Relaxed structures: P-3m1 Sb2Te(0001) on I-42d CaGeN2(110)

5 cells of Sb2Te(0001) on 3 of CaGeN2(110), with [1-100] along [1-10]; the film is strained by +2.8% and −1.8% in the plane and −0.5% along its normal. The learned potential PET-MAD placed the film on the substrate, for up to three pairs of terminations. DFT then relaxed up to 6 Å on each side of the interface, with the rest of the substrate held and the rest of the film rigid, and the same atoms of each slab alone.

The strained slab of P-3m1 Sb2Te(0001) alone (30 Sb and 15 Te atoms), relaxed in r2SCAN+rVV10:
45
Lattice="-5.6585 5.2024 0 -4.3451 -10.4047 0 0 0 28.8" pbc="T T F"
Sb -4.883 -7.701 6.851
Sb -2.013 -4.58 6.855
Sb -6.278 -3.54 6.853
Sb -3.407 -0.417 6.855
Sb -4.801 3.745 6.853
Sb -4.399 -5.265 8.366
Sb -8.663 -4.223 8.366
Sb -1.527 -2.142 8.367
Sb -5.793 -1.103 8.367
Sb -2.922 2.021 8.366
Sb -6.825 -5.912 10.675
Sb -3.955 -2.791 10.674
Sb -8.22 -1.75 10.674
Sb -1.086 0.331 10.675
Sb -5.35 1.371 10.674
Sb -4.952 -7.631 12.183
Sb -2.082 -4.51 12.183
Sb -6.346 -3.47 12.183
Sb -3.476 -0.348 12.183
Sb -4.87 3.814 12.183
Te -4.426 -5.232 14.723
Te -8.69 -4.191 14.723
Te -1.556 -2.11 14.723
Te -5.82 -1.07 14.723
Te -2.95 2.051 14.723
Sb -6.811 -5.919 16.403
Sb -3.941 -2.797 16.403
Sb -8.205 -1.757 16.403
Sb -1.071 0.324 16.403
Sb -5.335 1.364 16.403
Te -4.979 -7.603 18.309
Te -2.109 -4.482 18.309
Te -6.373 -3.442 18.309
Te -3.503 -0.32 18.309
Te -4.898 3.842 18.309
Sb -4.523 -5.137 20.26
Sb -8.787 -4.097 20.26
Sb -1.654 -2.016 20.26
Sb -5.918 -0.975 20.26
Sb -3.048 2.146 20.26
Te -6.924 -5.816 21.924
Te -4.054 -2.695 21.924
Te -8.318 -1.654 21.924
Te -1.184 0.427 21.924
Te -5.448 1.467 21.924

The interface (30 Ca, 30 Ge, 60 N, 30 Sb and 15 Te atoms), relaxed in r2SCAN+rVV10:
165
Lattice="-5.6585 5.2024 0 -4.3451 -10.4047 0 0 0 50.4" pbc="T T F"
N -5.556 -5.267 7.322
N -5.994 -0.065 7.322
N -0.773 -0.065 7.322
Ca -4.687 -7.963 7.448
Ca -5.125 -2.761 7.448
Ca -5.562 2.442 7.448
Ge -7.168 -5.051 7.958
Ge -7.606 0.151 7.958
Ge -2.385 0.151 7.958
N -8.142 -3.507 8.052
N -2.921 -3.507 8.052
N -3.359 1.696 8.052
N -7.731 -6.071 9.353
N -8.168 -0.868 9.353
N -2.948 -0.868 9.353
Ca -9.875 -5.144 9.549
Ca -4.654 -5.144 9.549
Ca -5.092 0.058 9.549
Ge -7.623 -2.608 9.611
Ge -2.403 -2.608 9.611
Ge -2.841 2.594 9.611
N -5.388 -8.238 9.847
N -5.826 -3.035 9.847
N -6.264 2.167 9.847
N -8.441 -3.062 11.211
N -3.22 -3.062 11.211
N -3.658 2.141 11.211
Ge -4.565 -7.796 11.481
Ca -7.34 -5.18 11.534
Ge -5.003 -2.594 11.481
Ca -7.777 0.023 11.534
Ca -2.557 0.023 11.534
Ge -5.441 2.609 11.481
N -5.146 -6.057 11.793
N -5.584 -0.855 11.793
N -0.363 -0.855 11.793
N -4.938 -8.66 13.104
N -5.376 -3.457 13.104
N -5.814 1.745 13.104
Ge -4.783 -5.202 13.408
Ca -7.612 -2.601 13.408
Ca -2.392 -2.601 13.408
Ge -5.221 0 13.408
Ge 0 0 13.408
Ca -2.829 2.601 13.408
N -8.215 -5.647 13.713
N -2.994 -5.647 13.713
N -3.432 -0.444 13.713
N -5.605 -5.647 15.026
N -6.043 -0.444 15.026
N -0.822 -0.444 15.026
Ca -4.564 -7.804 15.33
Ge -7.393 -5.202 15.33
Ge -2.173 -5.202 15.33
Ca -5.002 -2.601 15.33
Ge -2.61 0 15.33
Ca -5.44 2.601 15.33
N -7.986 -3.457 15.634
N -2.765 -3.457 15.634
N -3.203 1.745 15.634
N -7.767 -6.059 16.947
N -2.546 -6.059 16.947
N -2.984 -0.856 16.947
Ca -4.783 -5.202 17.252
Ge -7.612 -2.601 17.252
Ge -2.392 -2.601 17.252
Ca -5.221 0 17.252
Ca 0 0 17.252
Ge -2.829 2.601 17.252
N -5.386 -8.248 17.556
N -5.824 -3.046 17.556
N -6.261 2.157 17.556
N -8.434 -3.046 18.869
N -3.213 -3.046 18.869
N -3.651 2.157 18.869
Ge -4.564 -7.804 19.173
Ca -7.393 -5.202 19.173
Ca -2.173 -5.202 19.173
Ge -5.002 -2.601 19.173
Ca -2.61 0 19.173
Ge -5.44 2.601 19.173
N -5.157 -6.059 19.477
N -5.595 -0.856 19.477
N -0.374 -0.856 19.477
N -4.932 -8.656 20.79
N -5.359 -3.456 20.792
N -5.802 1.744 20.792
Ca -7.131 -7.791 21.049
Ca -7.539 -2.567 21.049
Ca -2.341 -2.58 21.044
Ge -4.349 -10.395 21.102
Ge -4.787 -5.198 21.101
Ge -5.225 0 21.105
N -8.221 -5.658 21.371
N -3.004 -5.666 21.368
N -3.436 -0.457 21.362
N -5.6 -5.625 22.744
N -6.053 -0.462 22.727
N -0.822 -0.418 22.742
Ca -4.418 -7.728 23.023
Ge -7.398 -5.205 22.973
Ge -2.188 -5.213 22.974
Ge -2.625 -0.018 22.973
Ca -5.328 2.678 23.033
Ca -4.887 -2.581 23.056
N -7.922 -3.457 23.238
N -2.699 -3.46 23.221
N -3.191 1.719 23.229
N -7.919 -6.112 24.522
N -2.735 -6.109 24.522
N -3.16 -0.922 24.518
Ge -6.959 -7.666 24.608
Ge -2.169 -2.453 24.637
Ge -7.409 -2.441 24.657
Ca -5.324 -0.146 25.094
Ca -0.1 -0.125 25.141
N -5.336 -7.905 25.23
Ca -4.923 -5.41 25.183
N -5.781 -2.657 25.279
N -6.202 2.541 25.253
Te -4.383 -3.522 27.926
Te -8.666 -2.52 27.936
Te -7.267 -6.638 27.998
Te -1.544 -0.378 28.074
Te -5.809 0.694 28.138
Sb -5.389 -8.329 29.62
Sb -6.805 -4.165 29.607
Sb -2.651 -5.167 29.672
Sb -5.341 3.208 29.74
Sb -4.05 -0.982 29.819
Te -9.171 -4.837 31.64
Te -2.055 -2.808 31.644
Te -3.446 1.372 31.629
Te -4.941 -5.893 31.672
Te -6.319 -1.763 31.664
Sb -7.361 -6.546 33.605
Sb -4.491 -3.425 33.605
Sb -8.755 -2.384 33.605
Sb -1.621 -0.303 33.605
Sb -5.885 0.737 33.605
Te -5.48 -8.271 35.284
Te -2.611 -5.15 35.284
Te -6.875 -4.109 35.284
Te -4.005 -0.988 35.284
Te -5.399 3.174 35.284
Sb -4.957 -5.873 37.823
Sb -9.221 -4.832 37.823
Sb -2.087 -2.751 37.823
Sb -6.352 -1.711 37.823
Sb -3.482 1.411 37.823
Sb -7.356 -6.545 39.319
Sb -4.486 -3.423 39.319
Sb -8.75 -2.383 39.319
Sb -1.616 -0.302 39.319
Sb -5.88 0.739 39.319
Sb -5.51 -8.244 41.615
Sb -2.64 -5.123 41.615
Sb -6.904 -4.082 41.615
Sb -4.034 -0.961 41.615
Sb -5.429 3.201 41.615
Sb -5.041 -5.795 43.118
Sb -9.305 -4.755 43.118
Sb -2.172 -2.674 43.118
Sb -6.436 -1.633 43.118
Sb -3.566 1.488 43.118

The strained slab of P-3m1 Sb2Te(0001) alone (30 Sb and 15 Te atoms), relaxed in r2SCAN+rVV10:
45
Lattice="-5.6585 5.2024 0 -4.3451 -10.4047 0 0 0 28.8" pbc="T T F"
Te -7.272 -6.624 6.846
Te -4.403 -3.503 6.848
Te -8.667 -2.463 6.846
Te -1.532 -0.381 6.847
Te -5.797 0.659 6.848
Sb -5.405 -8.341 8.508
Sb -2.536 -5.221 8.508
Sb -6.801 -4.18 8.508
Sb -3.93 -1.058 8.508
Sb -5.324 3.104 8.508
Te -4.952 -5.88 10.464
Te -9.216 -4.839 10.464
Te -2.081 -2.758 10.464
Te -6.346 -1.718 10.464
Te -3.476 1.404 10.464
Sb -7.383 -6.527 12.41
Sb -4.513 -3.406 12.41
Sb -8.777 -2.365 12.41
Sb -1.643 -0.284 12.41
Sb -5.908 0.756 12.41
Te -5.503 -8.252 14.089
Te -2.633 -5.131 14.089
Te -6.897 -4.09 14.089
Te -4.027 -0.969 14.089
Te -5.422 3.193 14.089
Sb -4.979 -5.853 16.628
Sb -9.243 -4.813 16.628
Sb -2.11 -2.732 16.628
Sb -6.374 -1.692 16.628
Sb -3.504 1.43 16.628
Sb -7.378 -6.526 18.124
Sb -4.508 -3.404 18.124
Sb -8.772 -2.364 18.124
Sb -1.638 -0.283 18.124
Sb -5.902 0.758 18.124
Sb -5.532 -8.225 20.42
Sb -2.662 -5.104 20.42
Sb -6.926 -4.063 20.42
Sb -4.057 -0.942 20.42
Sb -5.451 3.22 20.42
Sb -5.063 -5.776 21.923
Sb -9.328 -4.735 21.923
Sb -2.194 -2.655 21.923
Sb -6.458 -1.614 21.923
Sb -3.588 1.507 21.923
